Relaxed structures from a DFT study of the reaction N-H* + AlMe3 → N-AlMe2* + CH4 (first ligand exchange) on AlN(10-10), with one NH2 on each top Al and one H on each top N

They can include metastable forms and reference structures, such as a clean host or a free molecule. Learned potentials proposed many of the starting structures, and made any amorphous part.

A slab (Al49C2H41N60), relaxed in r2SCAN+rVV10 with the first 72 atoms held:
152
Lattice="10.556 0 0 -4.6852 8.7729 0 0 0 30" pbc="T T F"
H 1.182 0.505 6
H 3.919 1.971 6
H 6.657 3.428 6
H -1.161 4.895 6
H 1.577 6.352 6
H 4.315 7.818 6
H 2.739 0.37 6.476
H 5.476 1.83 6.475
H 8.215 3.294 6.476
H 0.396 4.754 6.475
H 3.135 6.218 6.476
H 5.872 7.679 6.476
N 1.778 0.233 6.77
N 4.515 1.695 6.77
N 7.253 3.156 6.771
N -0.566 4.62 6.77
N 2.173 6.081 6.771
N 4.91 7.544 6.77
H 8.093 1.277 7.665
H 0.274 2.738 7.665
H 3.012 4.201 7.665
H 5.75 5.662 7.665
H -2.068 7.125 7.665
H 0.67 8.586 7.665
Al 1.391 0.721 8.49
Al 4.128 2.183 8.49
Al 6.866 3.645 8.49
Al -0.952 5.107 8.49
Al 1.786 6.569 8.49
Al 4.524 8.031 8.49
N 8.298 0.921 8.607
N 0.48 2.384 8.607
N 3.218 3.846 8.607
N 5.956 5.308 8.607
N -1.863 6.77 8.607
N 0.875 8.232 8.607
N 3.023 0.95 9.423
N 5.761 2.412 9.423
N -2.057 3.875 9.423
N 0.681 5.337 9.423
N 3.418 6.799 9.423
N -4.4 8.261 9.423
Al 6.633 0.752 9.457
Al 9.371 2.214 9.457
Al 1.553 3.676 9.457
Al 4.29 5.138 9.457
Al 7.028 6.6 9.457
Al -0.79 8.062 9.457
Al 0.003 0.001 11.213
N 6.924 0.212 11.232
Al 2.741 1.463 11.213
N -0.894 1.674 11.232
Al 5.479 2.925 11.213
N 1.843 3.136 11.232
Al -2.339 4.387 11.213
N 4.581 4.598 11.232
Al 0.398 5.849 11.213
N -3.237 6.06 11.232
Al 3.136 7.311 11.213
N -0.499 7.522 11.232
Al 5.278 0.001 12.131
N 1.648 0.213 12.116
Al 8.016 1.463 12.131
N 4.386 1.676 12.116
Al 0.198 2.925 12.131
N 7.124 3.138 12.116
Al 2.936 4.387 12.131
N -0.694 4.6 12.116
Al 5.673 5.849 12.131
N 2.043 6.062 12.116
Al -2.145 7.311 12.131
N 4.781 7.524 12.116
Al 1.369 0.731 13.904
N 8.294 0.943 13.916
Al 4.108 2.193 13.901
N 0.476 2.407 13.921
Al 6.846 3.658 13.904
N 3.213 3.868 13.92
Al -0.965 5.122 13.91
N 5.95 5.331 13.921
Al 1.765 6.579 13.912
N -1.866 6.791 13.917
Al 4.496 8.039 13.908
N 0.873 8.253 13.92
Al 6.654 0.726 14.818
N 3.019 0.94 14.796
Al 9.383 2.194 14.815
N 5.756 2.401 14.797
Al 1.567 3.661 14.823
N -2.06 3.871 14.797
Al 4.301 5.122 14.821
N 0.677 5.335 14.826
Al -3.511 6.583 14.817
N 3.405 6.793 14.823
Al -0.773 8.034 14.818
N 6.143 8.252 14.796
Al 10.537 0.025 16.567
N 6.934 0.206 16.613
Al 2.724 1.492 16.566
N 9.643 1.673 16.604
Al 5.456 2.953 16.564
N 1.843 3.15 16.612
Al -2.347 4.418 16.567
N 4.577 4.61 16.61
Al 0.432 5.863 16.628
N -3.219 6.074 16.607
Al 3.099 7.295 16.622
N -0.487 7.509 16.609
N 1.651 0.199 17.386
N 4.399 1.647 17.408
N 7.122 3.141 17.394
N -0.685 4.567 17.436
N 4.792 7.504 17.429
Al 8.003 1.476 17.533
Al 0.213 2.878 17.534
Al 2.941 4.39 17.548
Al 5.702 5.825 17.53
Al -2.131 7.327 17.533
Al 0.6 8.763 17.485
N 2.044 6.063 17.579
H 1.426 0.608 18.31
H 4.161 2.02 18.34
H 6.894 3.511 18.329
H -0.838 4.841 18.408
H 4.653 7.779 18.402
N 0.533 2.225 19.202
N 3.359 3.767 19.221
N 6.092 5.286 19.237
N 8.033 1.241 19.341
N -1.882 7.133 19.328
N 0.909 8.256 19.267
Al 1.835 6.545 19.45
H 4.307 3.931 19.541
H 6.99 5.643 19.552
H 6.18 0.21 19.69
H 0.004 8.205 19.739
H -0.248 1.996 19.801
H 1.309 2.538 19.764
H -1.35 6.446 19.841
H 8.439 0.496 19.886
H 7.96 2.058 19.933
H 2.752 3.877 20.021
H 5.437 5.47 19.985
H -2.544 7.556 19.966
H -0.098 4.753 20.233
H 4.351 7.364 20.255
C 0.673 5.422 20.624
C 3.409 6.94 20.613
H 3.685 6.022 21.145
H 1.301 4.779 21.253
H 0.18 6.101 21.333
H 3.042 7.626 21.39

A slab (Al49C2H41N60), relaxed in r2SCAN+rVV10 with the first 72 atoms held:
152
Lattice="10.556 0 0 -4.6852 8.7729 0 0 0 30" pbc="T T F"
H 1.182 0.505 6
H 3.919 1.971 6
H 6.657 3.428 6
H -1.161 4.895 6
H 1.577 6.352 6
H 4.315 7.818 6
H 2.739 0.37 6.476
H 5.476 1.83 6.475
H 8.215 3.294 6.476
H 0.396 4.754 6.475
H 3.135 6.218 6.476
H 5.872 7.679 6.476
N 1.778 0.233 6.77
N 4.515 1.695 6.77
N 7.253 3.156 6.771
N -0.566 4.62 6.77
N 2.173 6.081 6.771
N 4.91 7.544 6.77
H 8.093 1.277 7.665
H 0.274 2.738 7.665
H 3.012 4.201 7.665
H 5.75 5.662 7.665
H -2.068 7.125 7.665
H 0.67 8.586 7.665
Al 1.391 0.721 8.49
Al 4.128 2.183 8.49
Al 6.866 3.645 8.49
Al -0.952 5.107 8.49
Al 1.786 6.569 8.49
Al 4.524 8.031 8.49
N 8.298 0.921 8.607
N 0.48 2.384 8.607
N 3.218 3.846 8.607
N 5.956 5.308 8.607
N -1.863 6.77 8.607
N 0.875 8.232 8.607
N 3.023 0.95 9.423
N 5.761 2.412 9.423
N -2.057 3.875 9.423
N 0.681 5.337 9.423
N 3.418 6.799 9.423
N -4.4 8.261 9.423
Al 6.633 0.752 9.457
Al 9.371 2.214 9.457
Al 1.553 3.676 9.457
Al 4.29 5.138 9.457
Al 7.028 6.6 9.457
Al -0.79 8.062 9.457
Al 0.003 0.001 11.213
N 6.924 0.212 11.232
Al 2.741 1.463 11.213
N -0.894 1.674 11.232
Al 5.479 2.925 11.213
N 1.843 3.136 11.232
Al -2.339 4.387 11.213
N 4.581 4.598 11.232
Al 0.398 5.849 11.213
N -3.237 6.06 11.232
Al 3.136 7.311 11.213
N -0.499 7.522 11.232
Al 5.278 0.001 12.131
N 1.648 0.213 12.116
Al 8.016 1.463 12.131
N 4.386 1.676 12.116
Al 0.198 2.925 12.131
N 7.124 3.138 12.116
Al 2.936 4.387 12.131
N -0.694 4.6 12.116
Al 5.673 5.849 12.131
N 2.043 6.062 12.116
Al -2.145 7.311 12.131
N 4.781 7.524 12.116
Al 1.369 0.731 13.902
N 8.295 0.943 13.917
Al 4.109 2.194 13.902
N 0.479 2.409 13.918
Al 6.845 3.658 13.904
N 3.215 3.869 13.918
Al -0.967 5.121 13.911
N 5.949 5.33 13.921
Al 1.765 6.579 13.912
N -1.866 6.79 13.918
Al 4.497 8.037 13.91
N 0.872 8.253 13.921
Al 6.654 0.729 14.818
N 3.019 0.938 14.796
Al -1.17 2.197 14.812
N 5.755 2.403 14.8
Al 1.57 3.663 14.818
N -2.062 3.87 14.801
Al 4.301 5.123 14.824
N 0.676 5.335 14.825
Al -3.512 6.579 14.819
N 3.401 6.792 14.822
Al -0.773 8.032 14.818
N 6.148 8.25 14.792
Al 10.532 0.02 16.561
N 6.931 0.208 16.612
Al 2.726 1.495 16.562
N -0.894 1.681 16.596
Al 5.458 2.956 16.57
N 1.852 3.153 16.604
Al -2.354 4.407 16.576
N 4.578 4.611 16.612
Al 0.43 5.862 16.626
N -3.222 6.066 16.612
Al 3.102 7.294 16.627
N -0.491 7.51 16.614
N 1.646 0.207 17.391
N 4.397 1.648 17.409
N 7.124 3.116 17.407
N -0.689 4.567 17.435
N 4.797 7.495 17.413
Al 8.033 1.456 17.528
Al 0.224 2.89 17.526
Al 5.695 5.832 17.544
Al -2.141 7.324 17.528
Al 0.603 8.768 17.475
Al 2.942 4.393 17.552
N 2.036 6.064 17.586
H 1.427 0.565 18.331
H 4.158 2.024 18.34
H 4.598 7.878 18.347
H 6.925 3.464 18.355
H -0.82 4.844 18.409
N 8.422 1.015 19.233
N 0.605 2.329 19.227
N 3.382 3.76 19.221
N 6.069 5.283 19.251
N -1.896 7.176 19.337
N 0.832 8.233 19.269
H 1.568 2.472 19.513
H 4.339 3.943 19.512
Al 1.798 6.529 19.46
H 9.373 1.109 19.567
H 6.981 5.584 19.577
H -0.138 8.062 19.588
H 5.901 0.179 19.875
H -1.465 6.426 19.858
H -2.61 7.582 19.93
H 7.85 0.678 19.988
H 0.028 2.62 20.004
H 2.797 3.92 20.029
H 5.42 5.516 19.993
H -0.303 4.899 20.244
H 4.267 7.3 20.278
C 0.595 5.41 20.603
C 3.336 6.883 20.664
H 1.168 4.633 21.121
H 3.588 5.967 21.21
H 0.262 6.092 21.399
H 2.99 7.588 21.434

A slab (Al49C2H41N60), relaxed in r2SCAN+rVV10 with the first 72 atoms held:
152
Lattice="10.556 0 0 -4.6852 8.7729 0 0 0 30" pbc="T T F"
H 1.182 0.505 6
H 3.92 1.971 6
H 6.657 3.428 6
H -1.161 4.895 6
H 1.577 6.352 6
H 4.315 7.818 6
H 2.739 0.37 6.476
H 5.476 1.83 6.475
H 8.215 3.294 6.476
H 0.396 4.754 6.476
H 3.135 6.218 6.476
H 5.872 7.679 6.476
N 1.778 0.233 6.77
N 4.515 1.695 6.77
N 7.253 3.156 6.77
N -0.566 4.62 6.77
N 2.173 6.081 6.771
N 4.91 7.544 6.77
H 8.093 1.277 7.665
H 0.274 2.738 7.665
H 3.012 4.201 7.665
H 5.75 5.662 7.665
H -2.068 7.125 7.665
H 0.67 8.586 7.665
Al 1.391 0.721 8.49
Al 4.128 2.183 8.49
Al 6.866 3.645 8.49
Al -0.952 5.107 8.49
Al 1.786 6.569 8.49
Al 4.524 8.031 8.49
N 8.298 0.921 8.608
N 0.48 2.384 8.607
N 3.218 3.846 8.607
N 5.956 5.308 8.607
N -1.863 6.77 8.607
N 0.875 8.232 8.607
N 3.023 0.95 9.423
N 5.761 2.412 9.423
N -2.057 3.875 9.423
N 0.681 5.337 9.423
N 3.418 6.799 9.423
N -4.4 8.261 9.423
Al 6.633 0.752 9.457
Al 9.371 2.214 9.457
Al 1.553 3.676 9.457
Al 4.29 5.138 9.457
Al 7.028 6.6 9.457
Al -0.79 8.062 9.457
Al 0.003 0.001 11.213
N 6.924 0.212 11.232
Al 2.741 1.463 11.213
N -0.894 1.674 11.232
Al 5.479 2.925 11.213
N 1.844 3.136 11.232
Al -2.339 4.387 11.213
N 4.581 4.598 11.232
Al 0.398 5.849 11.213
N -3.237 6.06 11.232
Al 3.136 7.311 11.213
N -0.499 7.522 11.232
Al 5.278 0.001 12.131
N 1.648 0.214 12.116
Al 8.016 1.463 12.131
N 4.386 1.676 12.116
Al 0.198 2.925 12.131
N 7.124 3.138 12.116
Al 2.936 4.387 12.131
N -0.694 4.6 12.116
Al 5.673 5.849 12.131
N 2.043 6.062 12.116
Al -2.145 7.311 12.131
N 4.781 7.524 12.116
Al 1.369 0.731 13.904
N 8.294 0.943 13.916
Al 4.108 2.193 13.902
N 0.477 2.407 13.921
Al 6.846 3.658 13.904
N 3.213 3.868 13.92
Al -0.965 5.122 13.91
N 5.95 5.331 13.922
Al 1.765 6.579 13.913
N -1.866 6.791 13.917
Al 4.496 8.039 13.909
N 0.873 8.253 13.92
Al 6.654 0.726 14.819
N 3.019 0.94 14.796
Al 9.383 2.194 14.815
N 5.756 2.402 14.797
Al 1.567 3.661 14.823
N -2.06 3.871 14.798
Al 4.301 5.122 14.822
N 0.677 5.335 14.826
Al -3.511 6.583 14.818
N 3.405 6.793 14.824
Al -0.773 8.034 14.818
N 6.143 8.252 14.796
Al 10.537 0.025 16.567
N 6.934 0.206 16.613
Al 2.724 1.492 16.566
N 9.643 1.673 16.604
Al 5.456 2.953 16.564
N 1.842 3.151 16.612
Al -2.347 4.418 16.567
N 4.578 4.61 16.61
Al 0.432 5.863 16.628
N -3.22 6.074 16.607
Al 3.099 7.294 16.622
N -0.488 7.509 16.61
N 1.65 0.199 17.386
N 4.398 1.647 17.409
N 7.122 3.141 17.394
N -0.685 4.567 17.436
N 4.792 7.504 17.429
Al 8.003 1.476 17.534
Al 0.213 2.878 17.534
Al 2.941 4.39 17.548
Al 5.702 5.825 17.53
Al -2.132 7.327 17.533
Al 0.6 8.763 17.486
N 2.044 6.062 17.578
H 1.427 0.609 18.31
H 4.16 2.02 18.34
H 6.894 3.511 18.328
H -0.836 4.842 18.408
H 4.654 7.777 18.403
N 0.533 2.227 19.203
N 3.36 3.766 19.221
N 6.092 5.284 19.237
N 8.032 1.24 19.341
N -1.886 7.135 19.329
N 0.911 8.256 19.267
Al 1.833 6.543 19.449
H 4.308 3.929 19.539
H 6.986 5.649 19.556
H 6.188 0.206 19.688
H 0.009 8.209 19.744
H -0.248 2.001 19.803
H 1.307 2.547 19.765
H -1.355 6.452 19.847
H 8.451 0.501 19.885
H 7.96 2.059 19.932
H 2.755 3.883 20.021
H 5.432 5.463 19.982
H -2.544 7.569 19.963
H -0.122 4.771 20.231
H 4.348 7.358 20.254
C 0.667 5.42 20.62
C 3.406 6.936 20.614
H 3.681 6.019 21.149
H 1.287 4.758 21.237
H 0.195 6.102 21.341
H 3.041 7.624 21.389

A slab (Al49C2H41N60), relaxed in r2SCAN+rVV10 with the first 72 atoms held:
152
Lattice="10.556 0 0 -4.6852 8.7729 0 0 0 30" pbc="T T F"
H 1.182 0.505 6
H 3.92 1.971 6
H 6.657 3.428 6
H -1.161 4.895 6
H 1.577 6.352 6
H 4.315 7.818 6
H 2.739 0.37 6.476
H 5.476 1.83 6.475
H 8.215 3.294 6.476
H 0.396 4.754 6.476
H 3.135 6.218 6.476
H 5.872 7.679 6.476
N 1.778 0.233 6.77
N 4.515 1.695 6.77
N 7.253 3.156 6.77
N -0.566 4.62 6.77
N 2.173 6.081 6.771
N 4.91 7.544 6.77
H 8.093 1.277 7.665
H 0.274 2.738 7.665
H 3.012 4.201 7.665
H 5.75 5.662 7.665
H -2.068 7.125 7.665
H 0.67 8.586 7.665
Al 1.391 0.721 8.49
Al 4.128 2.183 8.49
Al 6.866 3.645 8.49
Al -0.952 5.107 8.49
Al 1.786 6.569 8.49
Al 4.524 8.031 8.49
N 8.298 0.921 8.608
N 0.48 2.384 8.607
N 3.218 3.846 8.607
N 5.956 5.308 8.607
N -1.863 6.77 8.607
N 0.875 8.232 8.607
N 3.023 0.95 9.423
N 5.761 2.412 9.423
N -2.057 3.875 9.423
N 0.681 5.337 9.423
N 3.418 6.799 9.423
N -4.4 8.261 9.423
Al 6.633 0.752 9.457
Al 9.371 2.214 9.457
Al 1.553 3.676 9.457
Al 4.29 5.138 9.457
Al 7.028 6.6 9.457
Al -0.79 8.062 9.457
Al 0.003 0.001 11.213
N 6.924 0.212 11.232
Al 2.741 1.463 11.213
N -0.894 1.674 11.232
Al 5.479 2.925 11.213
N 1.844 3.136 11.232
Al -2.339 4.387 11.213
N 4.581 4.598 11.232
Al 0.398 5.849 11.213
N -3.237 6.06 11.232
Al 3.136 7.311 11.213
N -0.499 7.522 11.232
Al 5.278 0.001 12.131
N 1.648 0.214 12.116
Al 8.016 1.463 12.131
N 4.386 1.676 12.116
Al 0.198 2.925 12.131
N 7.124 3.138 12.116
Al 2.936 4.387 12.131
N -0.694 4.6 12.116
Al 5.673 5.849 12.131
N 2.043 6.062 12.116
Al -2.145 7.311 12.131
N 4.781 7.524 12.116
Al 1.371 0.733 13.905
N 8.291 0.942 13.921
Al 4.109 2.195 13.906
N 0.474 2.405 13.919
Al 6.847 3.657 13.904
N 3.212 3.867 13.92
Al -0.971 5.12 13.906
N 5.949 5.329 13.919
Al 1.765 6.582 13.905
N -1.867 6.792 13.92
Al 4.504 8.043 13.906
N 0.869 8.254 13.921
Al 6.644 0.729 14.827
N 3.017 0.944 14.803
Al -1.171 2.192 14.82
N 5.758 2.407 14.803
Al 1.566 3.655 14.821
N -2.062 3.868 14.802
Al 4.303 5.117 14.821
N 0.677 5.333 14.807
Al -3.514 6.578 14.822
N 3.411 6.794 14.806
Al -0.776 8.041 14.825
N -4.404 8.255 14.802
Al -0.005 0.023 16.577
N 6.909 0.21 16.622
Al 2.73 1.486 16.577
N 9.657 1.671 16.607
Al 5.473 2.951 16.575
N 1.835 3.134 16.61
Al -2.348 4.411 16.577
N 4.574 4.597 16.61
Al 0.385 5.876 16.581
N 7.31 6.058 16.61
Al 3.126 7.339 16.58
N -0.506 7.526 16.617
N 1.666 0.194 17.432
N 4.4 1.67 17.421
N 7.143 3.12 17.428
N -0.676 4.58 17.424
N 2.059 6.047 17.435
N 4.796 7.51 17.422
Al 8.023 1.438 17.543
Al 0.196 2.901 17.542
Al 2.937 4.359 17.54
Al 5.668 5.832 17.541
Al -2.144 7.283 17.549
Al 0.584 8.761 17.567
H 1.488 0.561 18.375
H 4.206 2.065 18.352
H 6.965 3.495 18.368
H -0.877 4.961 18.36
H 1.897 6.378 18.39
H 4.61 7.888 18.362
N 8.243 0.808 19.249
N -1.96 6.628 19.244
N 0.391 2.31 19.264
N 3.11 3.751 19.257
N 5.84 5.251 19.262
N 0.651 8.272 19.336
H 0.21 7.355 19.435
H 7.494 0.182 19.537
H -0.222 1.553 19.549
H 2.417 3.068 19.549
H -2.641 5.929 19.526
H 5.226 4.507 19.569
H 8.375 1.463 20.009
H 0.436 2.963 20.035
H 3.271 4.378 20.033
H 5.958 5.889 20.037
H -1.763 7.207 20.047
H 6.2 2.665 20.375
Al 5.025 0.392 20.858
C 5.803 2.138 21.243
H 5.07 2.794 21.724
H 6.63 2.029 21.955
H -1.855 8.627 22.057
H -0.783 7.244 22.214
C -0.808 8.337 22.212
H -0.548 8.675 23.219
